Relaxed structures: F-43m GaP(111)A on P63mc ZnS(0001)B [4H polytype]

4 cells of GaP(111)A on 4 of ZnS(0001)B, with [1-10] along [11-20]; the film is strained by −1.2% and −1.2% in the plane and +0.7% along its normal. The learned potential PET-MAD placed the film on the substrate, for up to three pairs of terminations. DFT then relaxed up to 6 Å on each side of the interface, with the rest of the substrate held and the rest of the film rigid, and the same atoms of each slab alone.

The interface (32 Ga, 32 P, 32 S and 32 Zn atoms), relaxed in r2SCAN+rVV10:
128
Lattice="7.5918 0 0 3.7959 6.5747 0 0 0 64" pbc="T T F"
S 5.688 1.098 7.243
Zn 4.025 2.058 8.686
Zn 7.359 2.056 8.684
Zn 9.49 5.75 8.668
S 9.487 3.288 9.161
Zn 5.692 5.486 9.565
S 5.693 3.295 9.785
S 7.593 6.573 9.788
S 11.386 6.574 9.788
Zn 9.486 3.29 11.596
Zn 5.693 3.307 12.092
Zn 3.807 6.571 12.094
Zn 7.577 6.571 12.092
S 1.897 1.178 12.73
S 3.726 4.347 12.728
S 7.657 4.348 12.729
S 5.691 1.1 12.791
Zn 1.898 1.096 15.074
Zn 5.694 1.096 15.074
Zn 3.796 4.383 15.074
Zn 7.592 4.383 15.074
S 0 0 15.853
S 3.796 0 15.853
S 1.898 3.287 15.853
S 5.694 3.287 15.853
Zn 0 0 18.176
Zn 3.796 0 18.176
Zn 1.898 3.287 18.176
Zn 5.694 3.287 18.176
S 3.796 2.192 18.956
S 7.592 2.192 18.956
S 5.694 5.479 18.956
S 9.49 5.479 18.956
Zn 3.796 2.192 21.286
Zn 7.592 2.192 21.286
Zn 5.694 5.479 21.286
Zn 9.49 5.479 21.286
S 0 0 22.065
S 3.796 0 22.065
S 1.898 3.287 22.065
S 5.694 3.287 22.065
Zn 0 0 24.389
Zn 3.796 0 24.389
Zn 1.898 3.287 24.389
Zn 5.694 3.287 24.389
S 1.898 1.096 25.168
S 5.694 1.096 25.168
S 3.796 4.383 25.168
S 7.592 4.383 25.168
Zn 1.894 1.092 27.481
Zn 5.69 1.082 27.499
Zn 3.784 4.384 27.499
Zn 7.596 4.384 27.499
S 0.01 0.003 28.27
S 3.779 0.003 28.27
S 1.894 3.268 28.27
S 5.69 3.283 28.288
Zn 5.688 3.279 30.6
Zn 9.485 3.342 30.596
Zn 7.64 6.535 30.597
Zn 11.327 6.536 30.597
S 3.781 2.178 31.373
S 7.596 2.178 31.373
S 5.688 5.482 31.372
P 9.484 5.471 31.357
Ga 9.484 5.469 33.626
Ga 3.801 2.189 33.69
Ga 7.575 2.189 33.69
Ga 5.688 5.457 33.689
P 1.892 1.086 34.449
P 5.688 1.076 34.474
P 3.781 4.379 34.474
P 7.594 4.379 34.474
Ga 1.892 1.086 36.812
Ga 5.688 1.093 36.82
Ga 3.795 4.371 36.82
Ga 7.581 4.371 36.82
P 1.892 3.278 37.621
P 5.688 3.278 37.634
P 3.79 6.566 37.621
P 7.586 6.566 37.621
Ga 1.893 3.279 39.976
Ga 5.689 3.279 39.976
Ga 3.791 6.566 39.976
Ga 7.587 6.566 39.976
P 3.79 2.183 40.782
P 7.586 2.183 40.782
P 5.688 5.471 40.782
P 9.484 5.471 40.782
Ga 3.791 2.183 43.135
Ga 7.587 2.183 43.135
Ga 5.689 5.47 43.135
Ga 9.485 5.47 43.135
P 1.892 1.087 43.941
P 5.688 1.087 43.941
P 3.79 4.375 43.941
P 7.586 4.375 43.941
Ga 1.893 1.087 46.294
Ga 5.689 1.087 46.294
Ga 3.791 4.375 46.294
Ga 7.587 4.375 46.294
P 1.892 3.279 47.1
P 5.688 3.279 47.1
P 3.79 6.566 47.1
P 7.586 6.566 47.1
Ga 1.893 3.279 49.453
Ga 5.689 3.279 49.453
Ga 3.791 6.566 49.453
Ga 7.587 6.566 49.453
P 3.79 2.183 50.259
P 7.586 2.183 50.259
P 5.688 5.471 50.259
P 9.484 5.471 50.259
Ga 3.775 2.169 52.617
Ga 7.599 2.17 52.617
Ga 5.688 5.481 52.617
Ga 9.483 5.464 52.615
P 1.89 1.082 53.401
P 5.686 1.104 53.425
P 3.808 4.359 53.424
P 7.565 4.36 53.427
Ga 5.683 0.673 55.748
Ga 3.432 4.572 55.746
Ga 7.943 4.577 55.748
Ga 1.889 1.08 55.756
P 0.041 0.014 56.776
P 3.736 0.015 56.781
P 1.889 3.215 56.779

The strained slab of F-43m GaP(111)A alone (32 Ga and 32 P atoms), relaxed in r2SCAN+rVV10:
64
Lattice="7.5918 0 0 3.7959 6.5747 0 0 0 38.4" pbc="T T F"
P 3.787 4.372 6.733
Ga 3.787 2.547 8.412
Ga 5.367 5.285 8.412
Ga 9.799 5.285 8.412
Ga 7.583 2.182 8.905
P 1.962 1.043 9.091
P 5.612 1.043 9.09
P 7.583 4.458 9.091
P 3.787 4.372 9.859
Ga 1.913 1.072 11.549
Ga 5.663 1.073 11.549
Ga 7.583 4.4 11.549
Ga 3.787 4.373 12.069
P 7.584 6.565 12.427
P 7.584 0.065 12.494
P 5.75 3.24 12.494
P 9.416 3.24 12.494
Ga 1.892 3.277 14.833
Ga 5.688 3.277 14.833
Ga 3.79 6.565 14.833
Ga 7.586 6.565 14.833
P 3.79 2.182 15.639
P 7.585 2.182 15.639
P 5.688 5.469 15.639
P 9.483 5.469 15.639
Ga 3.79 2.182 17.992
Ga 7.586 2.182 17.992
Ga 5.688 5.469 17.992
Ga 9.484 5.469 17.992
P 1.892 1.086 18.798
P 5.688 1.086 18.798
P 3.79 4.373 18.798
P 7.585 4.373 18.798
Ga 1.892 1.086 21.151
Ga 5.688 1.086 21.151
Ga 3.79 4.373 21.151
Ga 7.586 4.373 21.151
P 1.892 3.277 21.957
P 5.688 3.277 21.957
P 3.79 6.565 21.957
P 7.585 6.565 21.957
Ga 1.892 3.277 24.31
Ga 5.688 3.277 24.31
Ga 3.79 6.565 24.31
Ga 7.586 6.565 24.31
P 3.79 2.182 25.116
P 7.585 2.182 25.116
P 5.688 5.469 25.116
P 9.483 5.469 25.116
Ga 3.774 2.167 27.474
Ga 7.598 2.168 27.474
Ga 5.687 5.48 27.474
Ga 9.482 5.463 27.472
P 1.889 1.08 28.259
P 5.685 1.103 28.282
P 3.808 4.357 28.282
P 7.565 4.358 28.284
Ga 5.682 0.672 30.605
Ga 1.888 1.079 30.613
Ga 3.431 4.571 30.603
Ga 7.943 4.575 30.605
P 0.041 0.012 31.633
P 3.735 0.013 31.639
P 1.888 3.214 31.636

The interface (32 Ga, 32 P, 32 S and 32 Zn atoms), relaxed in r2SCAN+rVV10:
128
Lattice="7.5918 0 0 3.7959 6.5747 0 0 0 64" pbc="T T F"
S 8.292 1.812 7.08
Zn 0.201 0.31 8.677
Zn 1.761 2.979 8.684
Zn 5.593 3.351 9.423
S 3.635 4.479 9.453
Zn 7.631 6.555 9.681
S 5.772 1.107 9.781
S 7.627 4.316 9.782
S 1.959 1.063 10.06
Zn 3.725 4.423 11.877
Zn 5.73 1.121 12.139
Zn 7.59 4.345 12.138
Zn 1.909 1.091 12.315
S 5.621 3.332 12.846
S 1.921 3.321 12.908
S 3.78 6.538 12.909
S 7.642 6.55 12.934
Zn 0 0 15.227
Zn 3.796 0 15.227
Zn 1.898 3.287 15.227
Zn 5.694 3.287 15.227
S 3.796 2.192 16.006
S 7.592 2.192 16.006
S 5.694 5.479 16.006
S 9.49 5.479 16.006
Zn 3.796 2.192 18.337
Zn 7.592 2.192 18.337
Zn 5.694 5.479 18.337
Zn 9.49 5.479 18.337
S 0 0 19.116
S 3.796 0 19.116
S 1.898 3.287 19.116
S 5.694 3.287 19.116
Zn 0 0 21.439
Zn 3.796 0 21.439
Zn 1.898 3.287 21.439
Zn 5.694 3.287 21.439
S 1.898 1.096 22.219
S 5.694 1.096 22.219
S 3.796 4.383 22.219
S 7.592 4.383 22.219
Zn 1.898 1.096 24.549
Zn 5.694 1.096 24.549
Zn 3.796 4.383 24.549
Zn 7.592 4.383 24.549
S 0 0 25.328
S 3.796 0 25.328
S 1.898 3.287 25.328
S 5.694 3.287 25.328
Zn 5.699 3.285 27.65
Zn 9.487 3.285 27.65
Zn 7.593 6.566 27.649
Zn 3.797 6.57 27.663
S 3.797 2.187 28.441
S 7.593 2.196 28.423
S 5.704 5.469 28.422
S 9.482 5.469 28.422
Zn 7.594 2.119 30.757
Zn 3.798 2.183 30.761
Zn 5.641 5.502 30.757
Zn 9.546 5.502 30.757
S 5.705 3.283 31.535
S 9.482 3.284 31.534
P 3.798 6.566 31.519
S 7.593 6.555 31.534
Ga 3.799 6.564 33.788
Ga 3.799 0.002 33.853
Ga 1.912 3.27 33.853
Ga 5.685 3.27 33.853
P 1.891 1.079 34.637
P 5.706 1.079 34.637
P 3.799 4.383 34.637
P 7.594 4.372 34.611
Ga 1.906 1.087 36.984
Ga 5.691 1.087 36.984
Ga 3.798 4.365 36.984
Ga 7.594 4.371 36.976
P 3.798 2.18 37.796
P 7.594 2.18 37.782
P 5.697 5.467 37.782
P 9.492 5.467 37.782
Ga 3.798 2.181 40.137
Ga 7.594 2.181 40.137
Ga 5.696 5.468 40.137
Ga 9.492 5.468 40.137
P 1.9 3.276 40.943
P 5.696 3.276 40.943
P 3.798 6.564 40.943
P 7.594 6.564 40.943
Ga 1.9 3.276 43.296
Ga 5.696 3.276 43.296
Ga 3.798 6.564 43.296
Ga 7.594 6.564 43.296
P 1.9 1.085 44.102
P 5.696 1.085 44.102
P 3.798 4.372 44.102
P 7.594 4.372 44.102
Ga 1.9 1.085 46.455
Ga 5.696 1.085 46.455
Ga 3.798 4.372 46.455
Ga 7.594 4.372 46.455
P 3.798 2.18 47.261
P 7.594 2.18 47.261
P 5.696 5.468 47.261
P 9.492 5.468 47.261
Ga 3.798 2.181 49.614
Ga 7.594 2.181 49.614
Ga 5.696 5.468 49.614
Ga 9.492 5.468 49.614
P 1.9 3.276 50.42
P 5.696 3.276 50.42
P 3.798 6.564 50.42
P 7.594 6.564 50.42
Ga 5.708 3.29 52.778
Ga 9.476 3.291 52.778
Ga 3.796 6.57 52.776
Ga 7.593 6.553 52.778
P 1.918 1.101 53.585
P 5.675 1.1 53.587
P 3.796 4.356 53.586
P 7.591 4.378 53.562
Ga 1.541 0.887 55.907
Ga 6.053 0.883 55.909
Ga 7.591 4.379 55.917
Ga 3.793 4.786 55.909
P 7.591 2.244 56.94
P 5.743 5.446 56.937
P 9.438 5.445 56.942

The interface (32 Ga, 32 P, 32 S and 32 Zn atoms), relaxed in r2SCAN+rVV10:
128
Lattice="7.5918 0 0 3.7959 6.5747 0 0 0 64" pbc="T T F"
S 5.688 1.098 6.887
Zn 4.025 2.058 8.329
Zn 7.359 2.056 8.328
Zn 9.49 5.75 8.312
S 9.487 3.288 8.805
Zn 5.692 5.486 9.209
S 5.693 3.295 9.429
S 7.593 6.573 9.432
S 11.386 6.574 9.432
Zn 9.486 3.29 11.24
Zn 5.693 3.307 11.736
Zn 3.807 6.571 11.738
Zn 7.577 6.571 11.736
S 5.691 1.1 12.435
S 1.897 1.178 12.373
S 3.726 4.347 12.372
S 7.657 4.348 12.373
Zn 1.898 1.096 14.718
Zn 5.694 1.096 14.718
Zn 3.796 4.383 14.718
Zn 7.592 4.383 14.718
S 0 0 15.497
S 3.796 0 15.497
S 1.898 3.287 15.497
S 5.694 3.287 15.497
Zn 0 0 17.82
Zn 3.796 0 17.82
Zn 1.898 3.287 17.82
Zn 5.694 3.287 17.82
S 3.796 2.192 18.599
S 7.592 2.192 18.599
S 5.694 5.479 18.599
S 9.49 5.479 18.599
Zn 3.796 2.192 20.93
Zn 7.592 2.192 20.93
Zn 5.694 5.479 20.93
Zn 9.49 5.479 20.93
S 0 0 21.709
S 3.796 0 21.709
S 1.898 3.287 21.709
S 5.694 3.287 21.709
Zn 0 0 24.032
Zn 3.796 0 24.032
Zn 1.898 3.287 24.032
Zn 5.694 3.287 24.032
S 1.898 1.096 24.812
S 5.694 1.096 24.812
S 3.796 4.383 24.812
S 7.592 4.383 24.812
Zn 5.653 1.088 27.135
Zn 3.806 4.37 27.14
Zn 7.571 4.41 27.135
Zn 1.925 1.074 27.152
S 5.693 3.279 27.878
S 9.474 3.304 27.887
S 11.36 6.569 27.884
S 7.607 6.557 28.024
Zn 0.176 0.251 30.147
Zn 1.755 2.997 30.15
Zn 5.699 3.268 30.2
Zn 7.754 6.464 30.419
S 3.742 2.245 30.927
S 5.606 5.473 30.927
S 7.511 2.224 31.149
Ga 8.893 5.801 32.507
Ga 3.759 2.442 33.321
Ga 5.44 5.353 33.322
P 3.408 0.202 33.904
P 5.878 3.158 33.909
P 9.712 4.033 33.91
P 10.834 5.973 33.91
Ga 7.264 0.074 36.224
Ga 5.463 3.395 36.183
Ga 9.239 3.496 36.224
Ga 3.522 0.133 36.251
P 1.583 1.252 36.948
P 5.416 1.223 37.046
P 7.32 4.522 37.046
P 3.578 4.483 37.072
Ga 1.629 1.226 39.385
Ga 5.425 1.226 39.385
Ga 3.527 4.513 39.385
Ga 7.323 4.513 39.385
P 3.527 2.321 40.191
P 7.323 2.321 40.191
P 5.425 5.609 40.191
P 9.221 5.609 40.191
Ga 3.527 2.322 42.544
Ga 7.323 2.322 42.544
Ga 5.425 5.609 42.544
Ga 9.221 5.609 42.544
P 3.527 0.13 43.35
P 7.323 0.13 43.35
P 5.425 3.417 43.35
P 9.221 3.417 43.35
Ga 3.527 0.13 45.703
Ga 7.323 0.13 45.703
Ga 5.425 3.417 45.703
Ga 9.221 3.417 45.703
P 1.629 1.226 46.509
P 5.425 1.226 46.509
P 3.527 4.513 46.509
P 7.323 4.513 46.509
Ga 1.629 1.226 48.862
Ga 5.425 1.226 48.862
Ga 3.527 4.513 48.862
Ga 7.323 4.513 48.862
P 3.527 2.321 49.668
P 7.323 2.321 49.668
P 5.425 5.609 49.668
P 9.221 5.609 49.668
Ga 3.491 2.346 52.033
Ga 7.359 2.347 52.032
Ga 5.423 5.615 52.02
Ga 9.22 5.571 52.032
P 3.534 0.139 52.747
P 7.312 0.14 52.75
P 5.425 3.412 52.748
P 9.22 3.421 53.038
Ga 3.656 0.214 55.069
Ga 7.189 0.219 55.071
Ga 5.422 3.273 55.07
Ga 9.216 3.432 55.609
P 1.629 1.112 55.953
P 3.634 4.587 55.953
P 7.205 4.585 55.959
P 5.42 1.234 56.148
Ga 5.417 5.623 57.129

The strained slab of F-43m GaP(111)A alone (32 Ga and 32 P atoms), relaxed in r2SCAN+rVV10:
64
Lattice="7.5918 0 0 3.7959 6.5747 0 0 0 38.4" pbc="T T F"
Ga 3.522 2.482 7.508
Ga 5.279 5.522 7.508
Ga 9.36 5.521 7.508
P 7.319 0.395 7.579
P 5.653 3.279 7.578
P 8.981 3.277 7.578
P 3.523 0.126 7.67
Ga 7.319 0.136 9.967
Ga 5.43 3.407 9.967
Ga 9.207 3.407 9.967
Ga 3.523 0.126 10.072
P 1.614 1.227 10.825
P 5.432 1.228 10.825
P 3.523 4.509 10.808
P 7.318 4.496 10.825
Ga 1.623 1.22 13.17
Ga 5.419 1.22 13.17
Ga 3.521 4.507 13.17
Ga 7.317 4.507 13.17
P 3.521 2.316 13.976
P 7.317 2.316 13.976
P 5.419 5.603 13.976
P 9.215 5.603 13.976
Ga 3.521 2.316 16.329
Ga 7.317 2.316 16.329
Ga 5.419 5.603 16.329
Ga 9.215 5.603 16.329
P 3.521 0.124 17.135
P 7.317 0.124 17.135
P 5.419 3.411 17.135
P 9.215 3.411 17.135
Ga 3.521 0.124 19.488
Ga 7.317 0.124 19.488
Ga 5.419 3.411 19.488
Ga 9.215 3.411 19.488
P 1.623 1.22 20.294
P 5.419 1.22 20.294
P 3.521 4.507 20.294
P 7.317 4.507 20.294
Ga 1.623 1.22 22.647
Ga 5.419 1.22 22.647
Ga 3.521 4.507 22.647
Ga 7.317 4.507 22.647
P 3.521 2.316 23.453
P 7.317 2.316 23.453
P 5.419 5.603 23.453
P 9.215 5.603 23.453
Ga 3.485 2.34 25.818
Ga 7.353 2.341 25.817
Ga 5.417 5.609 25.804
Ga 9.214 5.565 25.817
P 3.528 0.133 26.532
P 7.306 0.134 26.534
P 5.419 3.406 26.532
P 9.214 3.415 26.822
Ga 3.65 0.208 28.853
Ga 7.183 0.213 28.856
Ga 5.416 3.268 28.855
Ga 9.21 3.426 29.394
P 1.624 1.106 29.737
P 3.628 4.581 29.738
P 7.199 4.579 29.744
P 5.415 1.228 29.933
Ga 5.411 5.617 30.914
